Relaxed structures: amorphous Hf31Zr29La21Nb19 oxide

A learned potential made each cell by melting and quenching, and DFT then relaxed it at 0 K.

A cell of the glass, with its volume free (Hf10La7Nb7O68Zr10), relaxed in r2SCAN+rVV10:
102
Lattice="11.1015 0 0 0 11.1015 0 0 0 11.1015" pbc="T T T"
La 6.321 1.895 0.233
O 3.162 6.172 0.258
O 5.78 5.788 0.947
O 8.568 0.758 0.963
O 10.976 7.777 0.972
Zr 9.41 3.504 1.087
Zr 4.04 4.593 1.197
O 10.684 5.008 1.203
O 2.417 3.45 1.329
O 2.266 11.008 1.33
Nb 7.554 9.995 1.352
O 5.936 10.872 1.356
O 4.795 8.31 1.542
Zr 0.906 9.504 1.53
O 8.099 5.167 1.64
Zr 9.433 6.766 1.651
O 10.894 2.175 1.856
O 7.813 8.153 1.87
O 5.442 3.174 2.182
O 2.255 8.545 2.705
Hf 9.671 0.846 2.837
O 8.487 2.722 2.834
O 10.755 10.299 2.832
La 3.921 10.397 2.794
O 4.001 5.658 3.019
O 8.118 10.607 3.109
La 6.238 6.651 3.16
La 1.199 3.305 3.513
O 9.7 7.066 3.624
O 2.25 1.293 3.839
Hf 2.836 7.101 3.927
O 4.866 1.06 4.038
Nb 5.614 2.714 4.039
O 1.406 5.62 3.954
O 4.596 8.195 4.001
O 10.169 4.519 4.38
O 10.162 1.627 4.669
Hf 8.733 3.245 4.837
Nb 10.918 6.309 4.929
O 7.096 1.897 5.009
O 6.955 4.495 4.984
O 1.072 7.839 4.97
O 6.948 7.928 4.958
O 4.274 3.304 5.091
La 8.796 9.252 5.054
O 3.511 10.195 5.356
Zr 3.101 1.421 5.575
Hf 5.353 8.837 5.771
O 10.931 10.075 5.76
O 6.389 10.495 5.784
O 1.81 3.102 6.003
O 3.286 7.387 6.017
Zr 1.727 9.511 6.041
O 9.818 7.388 6.185
O 1.599 0.474 6.615
O 0.087 5.415 6.648
Hf 10.569 0.773 6.652
O 8.819 2.463 6.743
O 8.715 11.02 6.66
Zr 7.09 1.015 6.872
O 5.665 6.894 6.934
Hf 6.517 4.904 6.986
O 4.464 1.174 7.311
O 4.392 4.703 7.459
O 8.459 4.924 7.565
Nb 3.584 6.407 7.614
O 6.349 3.051 7.72
Hf 1.105 3.892 7.677
O 2.327 9.174 7.932
O 5.421 9.328 7.902
O 10.924 2.395 7.965
Zr 9.805 6.53 7.995
O 8.108 7.848 8.158
O 2.04 5.731 8.338
O 10.557 10.797 8.526
Zr 4.436 2.901 8.719
Hf 9.134 3.216 8.691
Nb 6.365 7.806 8.675
Zr 3.902 10.736 8.695
O 8.011 1.343 9.002
O 2.45 3.101 9.016
O 6.508 5.71 8.998
O 11.086 7.736 9.012
O 10.606 4.76 9.08
O 4.23 7.251 9.112
Hf 0.888 9.563 9.365
O 2.16 0.103 9.493
O 4.8 1.172 9.814
Hf 9.373 0.284 10.108
O 4.394 9.686 10.33
O 10.071 2.286 10.458
O 4.946 3.689 10.544
O 7.961 3.792 10.514
O 6.272 7.719 10.526
La 0.95 6.182 10.639
O 8.769 6.563 10.645
O 8.118 9.89 10.642
Nb 7.171 5.635 10.814
O 2.062 8.533 10.822
Nb 4.041 8.017 11.048
O 11.066 10.527 11.011
La 1.478 1.683 11.08

A cell of the glass, with its volume free (Hf11La8Nb6O69Zr10), relaxed in r2SCAN+rVV10:
104
Lattice="11.3307 0 0 0 11.3307 0 0 0 11.3307" pbc="T T T"
O 1.265 9.012 0.02
O 8.875 0.311 0.181
Zr 9.066 4.301 0.332
O 9.857 8.204 0.283
Hf 6.178 6.84 0.438
O 7.364 3.129 0.454
O 6.267 11.155 0.741
O 3.305 3.293 0.825
O 10.276 2.734 0.892
Zr 10.887 0.833 0.951
Zr 8.398 9.675 1.044
Hf 5.374 3.766 1.123
O 4.234 7.476 1.097
La 3.312 9.665 1.298
Nb 0.126 8.276 1.36
O 7.292 8.087 1.611
O 3.797 0.95 1.796
O 0.959 6.608 1.772
O 10.495 10.183 1.826
O 6.131 5.461 2.074
O 9.108 4.671 2.205
O 1.034 0.776 2.503
Hf 5.85 0.23 2.677
Zr 2.527 2.494 2.672
O 0.933 3.653 2.651
O 1.373 9.045 2.702
O 7.734 10.71 2.677
O 10.186 7.588 2.836
O 6.105 2.261 2.982
O 4.203 3.881 2.998
O 4.802 9.925 3.036
O 9.748 1.291 3.056
Hf 10.415 3.282 3.198
La 3.926 6.338 3.219
La 8.004 6.449 3.463
Nb 0.191 6.364 3.639
Zr 0.407 10.554 3.707
O 10.31 5.151 4.239
Hf 8.646 0.184 4.295
O 1.907 5.839 4.342
Nb 5.627 3.501 4.524
O 2.418 10.595 4.543
O 5.845 7.095 4.571
O 9.847 10.006 4.593
O 2.817 2.12 4.694
O 7.186 4.389 4.693
O 6.522 0.027 4.791
O 10.923 2.804 5.028
O 0.26 7.619 5.058
O 4.455 4.917 5.309
O 3.504 7.681 5.319
La 4.636 9.691 5.271
O 0.339 0.223 5.517
O 8.668 6.93 5.67
Nb 2.138 0.732 5.783
O 8.737 1.265 5.981
O 5.364 2.554 6.097
Hf 1.861 6.879 6.208
Nb 5.203 6.588 6.324
La 9.979 8.652 6.613
O 3.687 0.058 6.766
Hf 10.328 2.312 6.801
O 1.21 5.117 6.983
O 5.673 8.311 7.045
La 6.766 0.909 7.116
O 1.427 1.975 7.14
Zr 8.419 5.607 7.096
La 3.161 3.74 7.221
O 8.989 3.727 7.195
O 6.367 5.507 7.281
O 1.039 8.338 7.294
O 3.605 6.253 7.453
O 8.196 10.108 7.711
O 10.436 0.641 8.051
O 10.185 6.226 8.075
O 8.025 7.325 8.431
O 1.575 10.803 8.496
O 5.634 10.655 8.583
Hf 6.726 8.903 8.742
O 11.146 3.055 8.802
Zr 3.631 10.746 8.819
Zr 0.463 5.018 8.923
O 10.336 9 9.058
O 7.84 1.114 9.217
Zr 0.83 1.302 9.163
O 3.099 1.599 9.175
O 3.166 8.842 9.213
Hf 1.075 8.908 9.22
O 2.393 4.452 9.291
Hf 9.305 10.896 9.353
O 1.109 6.9 9.654
La 3.473 6.503 9.945
Zr 9.442 7.105 9.882
O 5.687 7.765 10.047
O 7.951 9.489 10.33
O 11.068 11.316 10.409
O 10.397 5.334 10.517
O 3.648 11.071 10.834
O 5.238 2.186 10.88
Hf 7.101 1.288 11.02
O 7.984 6.059 11.018
Nb 3.372 1.651 11.101
O 5.134 5.141 11.059
O 1.417 1.605 11.248

A cell of the glass, with its volume free (Hf11La6Nb6O66Zr10), relaxed in r2SCAN+rVV10:
99
Lattice="10.9769 0 0 0 10.9769 0 0 0 10.9769" pbc="T T T"
Zr 2.059 1.121 0.003
O 5.671 8.462 0.002
O 6.289 0.445 0.215
O 1.323 6.399 0.302
O 3.193 10.221 0.267
Hf 5.729 6.443 0.789
O 3.769 7.111 0.931
Nb 7.913 0.804 1.081
O 4.579 4.655 1.066
Nb 4.229 9.047 1.179
O 3.67 1.989 1.382
O 1.691 3.877 1.369
O 6.665 2.465 1.497
O 9.282 2.096 1.609
O 0.905 0.541 1.737
O 8.428 10.009 1.705
Hf 8.25 3.918 1.779
O 10.718 7.717 1.93
O 6.948 5.37 2.049
Zr 2.043 6.991 2.107
Nb 3.405 3.857 2.243
Zr 10.562 9.949 2.174
O 5.167 10.189 2.369
O 9.857 4.9 2.519
O 5.882 7.697 2.487
Hf 5.161 1.266 2.603
O 2.729 8.769 2.575
La 0.228 2.475 3.085
Zr 7.011 9.182 3.13
O 7.065 0.609 3.201
O 3.338 5.617 3.216
O 4.745 3.094 3.488
Hf 9.953 6.638 3.647
O 9.692 0.517 3.694
O 7.808 3.151 3.706
O 0.976 6.354 3.742
O 8.601 8.118 3.752
O 0.246 9.275 3.838
O 2.253 3.361 3.922
O 4.004 0.625 4.189
La 6.159 5.044 4.424
Nb 8.351 1.534 4.504
O 8.511 5.648 4.769
La 2.1 9.917 4.915
Zr 2.145 5.263 4.98
O 6.745 9.616 5.046
O 1.242 1.354 5.176
Hf 3.245 2.231 5.444
O 9.745 2.632 5.371
O 5.943 6.778 5.732
O 4.213 9.163 5.723
O 0.507 4.352 5.824
O 5.238 1.978 5.857
Hf 5.328 10.825 5.86
O 3.7 4.292 5.953
O 10.439 6.798 5.975
O 7.49 0.97 6.089
O 2.539 6.915 6.152
Zr 9.433 4.762 6.329
La 8.049 7.962 6.316
O 7.408 3.826 6.437
O 3.251 0.432 6.614
Hf 0.315 2.279 6.749
Zr 4.628 7.659 7.066
O 0.892 9.271 7.068
Nb 6.541 2.435 7.251
O 2.202 2.771 7.274
Hf 0.899 7.271 7.288
O 8.536 5.959 7.72
O 6.348 8.313 7.844
O 5.546 0.11 7.873
O 9.965 3.512 7.956
O 10.428 0.985 8.064
O 5.062 3.287 8.124
Nb 3.305 4.416 8.05
O 4.278 5.928 8.146
O 8.941 9.441 8.138
O 1.565 5.391 8.374
O 3.621 8.828 8.471
Zr 3.424 10.766 8.493
O 7.489 2.093 8.818
Zr 10.759 9.918 8.796
O 0.124 7.815 9.024
O 1.525 0.041 9.378
La 7.01 9.786 9.414
Hf 9.559 2.272 9.517
Hf 8.255 5.521 9.623
O 3.724 1.317 9.819
O 3.063 3.903 9.865
O 10.27 5.383 10.136
O 6.334 5.369 10.158
O 0.473 2.583 10.336
Hf 1.149 4.61 10.343
O 8.904 0.541 10.439
La 5.389 2.892 10.442
O 8.432 3.698 10.66
O 8.405 7.203 10.658
Zr 10.433 7.4 10.9
O 10.654 9.462 10.927

A cell of the glass, with its volume free (Hf10La7Nb7O66Zr9), relaxed in r2SCAN+rVV10:
99
Lattice="11.0216 0 0 0 11.0216 0 0 0 11.0216" pbc="T T T"
Zr 7.151 3.256 0.122
O 9.371 3.019 0.171
O 4.489 7.846 0.219
O 2.27 9.214 0.19
O 0.492 0.367 0.347
Hf 4.09 1.813 0.278
Hf 6.756 11.018 0.691
O 5.854 5.149 0.807
Hf 6.472 7.137 0.763
O 3.585 3.592 0.918
O 8.397 6.684 1.072
O 10.633 8.208 1.132
O 8.713 10.887 1.146
O 10.752 5.048 1.163
O 5.889 1.898 1.305
Zr 4.107 9.394 1.614
O 3.143 0.62 1.803
O 0.918 2.996 1.947
O 7.895 3.659 1.963
Hf 1.159 0.972 2.129
Nb 9.747 3.477 2.108
O 3.307 5.862 2.113
Nb 9.902 6.735 2.293
O 5.743 7.974 2.394
O 5.737 10.525 2.369
Hf 4.781 4.508 2.512
Hf 1.656 4.819 2.538
O 10.051 1.741 2.82
O 0.734 6.662 2.945
O 0.599 10.484 3.216
O 9.765 4.946 3.351
O 3.338 3.49 3.477
O 3.556 8.956 3.457
O 9.21 7.896 3.557
La 9.195 10.689 3.559
O 6.053 3.376 3.653
La 5.139 1.229 3.904
O 5.415 5.868 3.972
Hf 5.162 7.849 4.32
La 1.24 8.478 4.436
O 1.302 4.465 4.463
O 7.338 0.46 4.894
O 2.845 1.296 5.028
O 8.391 3.187 5.179
Zr 6.626 4.598 5.162
O 8.164 5.903 5.199
O 6.769 8.671 5.232
O 10.184 9.504 5.305
Zr 2.746 3.327 5.464
O 3.61 7.551 5.645
La 10.413 4.758 5.706
Zr 8.859 7.757 5.716
O 4.811 3.493 5.913
O 4.833 10.639 5.943
O 10.672 6.998 5.998
O 1.535 9.801 6.297
O 9.741 0.976 6.482
Hf 6.757 10.353 6.46
O 5.835 6.27 6.555
Zr 2.985 0.073 6.676
O 1.049 3.019 6.725
O 2.7 5.11 6.699
Nb 8.445 2.316 6.784
Nb 3.959 6.349 7.068
O 8.625 9.373 7.119
O 6.975 3.956 7.221
Zr 10.656 10.337 7.169
O 6.751 1.4 7.405
O 3.41 2.061 7.558
O 9.475 3.555 7.673
O 8.276 6.74 7.703
Hf 5.272 2.862 7.845
O 1.24 0.52 8.007
Nb 6.904 5.676 8.335
O 6.295 9.498 8.29
O 4.902 4.9 8.426
Nb 1.533 2.553 8.495
O 3.686 7.373 8.613
O 3.45 10.168 8.588
O 0.593 9.221 9.113
O 9.58 10.801 9.066
O 1.829 4.211 9.275
La 8.469 8.637 9.313
O 10.955 2.282 9.403
Zr 4.849 8.979 9.488
O 6.328 6.987 9.621
O 7.745 4.646 9.699
O 10.243 7.079 9.725
Hf 1.884 10.652 9.82
O 5.313 2.75 9.887
La 10.469 4.749 9.864
O 2.573 1.549 10.019
O 7.582 1.37 10.378
La 3.666 5.48 10.473
Zr 9.668 0.995 10.586
Nb 0.672 7.948 10.648
O 1.569 6.386 10.791
O 4.77 10.693 10.865
O 6.841 9.09 11.002

A cell of the glass, with its volume free (Hf10La8Nb6O67Zr10), relaxed in r2SCAN+rVV10:
101
Lattice="11.0934 0 0 0 11.0934 0 0 0 11.0934" pbc="T T T"
O 6.222 7.545 0.214
O 6.114 2.27 0.292
Nb 7.564 3.811 0.286
O 1.763 5.975 0.593
La 10.459 6.401 0.612
La 11.082 10.113 0.646
O 10.142 1.321 0.949
O 3.158 1.393 0.888
O 9.217 8.432 1.238
O 7.203 5.245 1.343
O 0.566 3.522 1.447
O 7.712 11.06 1.737
O 4.046 8.055 1.752
Hf 6.12 1.2 2.098
O 7.786 2.715 2.075
O 4.311 5.425 2.097
Zr 5.989 6.724 2.134
O 0.908 8.08 2.064
Hf 2.532 6.785 2.244
O 1.476 10.77 2.347
Nb 9.209 1.067 2.435
O 4.688 10.94 2.547
O 6.449 8.74 2.574
Hf 2.97 0.943 2.855
O 10.719 5.54 2.899
O 9.985 10.535 3.048
Zr 8.354 8.917 3.121
Nb 0.586 3.832 3.21
O 4.693 2.254 3.28
O 9.91 2.572 3.512
O 2.185 2.726 3.523
O 2.159 5.252 3.617
O 7.896 6.91 3.564
Zr 4.08 4.147 3.729
Hf 0.993 9.309 3.736
O 7.133 1.282 3.937
O 5.198 6.713 4.148
La 4.691 9.116 4.095
Hf 7.926 3.215 4.196
O 2.481 7.963 4.164
O 6.188 4.272 4.258
O 10.224 8.265 4.251
O 2.752 10.769 4.512
Zr 10.046 6.213 4.767
O 8.541 4.912 4.977
O 11.007 4.204 5.119
O 7.799 9.373 5.128
Hf 6.847 6.187 5.291
O 0.56 9.861 5.636
O 3.755 4.213 5.716
La 5.593 1.494 5.835
O 0.549 1.636 5.793
La 2.583 6.246 6.008
O 5.153 10.379 6.006
Hf 9.646 9.278 6.148
Hf 1.891 0.263 6.224
O 7.83 2.562 6.182
O 0.317 6.444 6.261
O 8.838 7.098 6.343
O 9.513 0.102 6.506
O 5.823 7.549 6.536
O 3.292 1.679 6.556
Nb 10.955 3.089 6.705
O 6.709 5.158 7.046
Zr 6.473 9.356 7.13
O 1.379 3.705 7.457
O 9.566 4.494 7.586
O 10.803 8.535 7.788
O 5.555 2.824 7.947
Zr 3.464 3.297 7.864
Zr 7.689 3.668 7.883
O 8.353 9.397 7.883
O 6.698 0.259 8.04
Zr 10.061 6.457 8.031
O 1.996 10.481 8.034
O 3.686 5.336 8.103
O 10.261 2.045 8.212
O 2.18 7.415 8.192
Hf 8.837 0.481 8.307
La 5.704 6.385 8.814
Nb 1.268 8.875 8.784
O 5.812 8.78 9.026
O 3.782 1.533 9.131
O 7.843 2.11 9.336
O 0.314 5.613 9.417
Zr 5.849 1.39 9.513
O 8.856 6.88 9.551
O 6.853 4.51 9.747
Hf 2.322 5.753 9.737
O 2.509 3.76 9.765
O 9.483 10.677 9.934
O 3.842 7.052 10.191
O 1.126 0.748 10.278
La 0.221 2.942 10.257
O 0.369 8.292 10.316
La 8.014 8.873 10.304
Nb 2.945 0.449 10.418
O 2.654 9.609 10.467
O 5.03 10.86 10.632
Zr 4.582 8.735 10.942
O 9.347 4.098 11.057

A cell of the glass, with its volume free (Hf11La6Nb6O66Zr10), relaxed in r2SCAN+rVV10:
99
Lattice="11.0022 0 0 0 11.0022 0 0 0 11.0022" pbc="T T T"
O 8.117 7.167 0.194
O 10.557 7.478 0.198
O 9.42 2.682 0.412
Nb 2.314 0.38 0.482
O 3.348 1.979 0.678
Zr 6.838 9.093 0.669
O 1.985 6.149 0.841
O 1.435 9.519 0.752
O 6.03 10.946 1.033
O 4.848 5.399 1.507
Hf 3.77 7.132 1.793
Hf 9.438 7.322 1.913
O 5.641 7.974 1.884
O 1.468 3.585 1.988
O 6.13 2.722 2.085
O 9.825 5.386 2.24
O 1.633 0.617 2.283
La 10.165 1.805 2.28
O 8.078 8.801 2.296
Hf 0.91 5.453 2.505
O 0.309 7.713 2.686
O 8.013 0.656 2.825
O 7.072 5.979 2.84
O 3.112 8.889 2.836
Hf 1.083 9.58 2.785
Nb 5.988 0.62 2.874
Nb 5.654 4.278 2.942
O 4.201 1.045 3.138
O 2.613 6.266 3.261
Zr 2.62 2.328 3.392
O 3.989 3.917 3.586
O 5.682 9.836 3.646
O 10.446 10.557 3.604
Hf 6.804 7.916 3.742
O 9.335 3.284 3.928
Hf 8.562 5.122 4.007
O 9.102 7.164 4.024
O 0.753 2.032 4.223
O 0.605 4.767 4.371
O 1.974 10.28 4.527
O 6.748 4.17 4.562
O 4.876 7.587 4.629
Nb 3.767 9.306 4.657
Zr 8.429 10.978 4.702
O 6.563 1.005 4.824
O 7.892 9.081 5.116
O 3.115 2.366 5.41
Zr 0.487 0.301 5.527
Hf 10.612 3.296 5.523
La 2.216 6.042 5.454
O 9.64 1.279 5.554
O 7.214 6.704 5.642
O 4.228 10.682 5.789
O 9.376 5.205 5.882
O 2.652 8.292 5.915
Zr 9.197 7.657 6.038
O 10.484 9.437 6.076
O 4.143 5.177 6.569
Zr 5.433 6.825 6.623
Hf 5.688 0.631 6.681
O 0.689 2.003 6.701
O 0.155 6.95 6.75
O 7.644 0.047 6.932
O 1.44 4.345 6.917
Hf 3.445 3.317 7.019
La 7.318 4.147 7.059
O 5.369 2.503 7.306
Zr 1.095 8.736 7.335
O 5.029 8.511 7.392
O 1.415 10.74 7.414
O 9.492 3.414 7.544
O 8.602 8.652 7.956
Zr 10.947 5.068 8.104
O 6.325 5.918 8.144
Hf 1.044 1.431 8.528
O 5.364 10.909 8.524
O 10.005 0.692 8.63
Nb 8.484 10.636 8.582
O 2.857 2.274 8.67
O 2.544 8.386 8.715
O 9.255 6.164 8.762
O 0.001 8.579 9.097
Zr 4.417 9.132 9.209
O 0.227 3.298 9.307
O 1.23 5.91 9.353
O 7.637 1.029 9.526
Hf 9.099 2.574 9.546
O 7.44 3.687 9.462
Nb 9.283 7.782 9.7
O 4.528 4.048 9.952
La 5.262 1.787 10.095
O 5.998 8.275 10.06
O 8.475 9.6 10.292
O 3.614 10.691 10.335
La 6.245 5.567 10.393
Zr 1.549 7.689 10.445
O 0.897 1.035 10.55
La 2.347 4 10.676
O 3.576 7.885 10.941
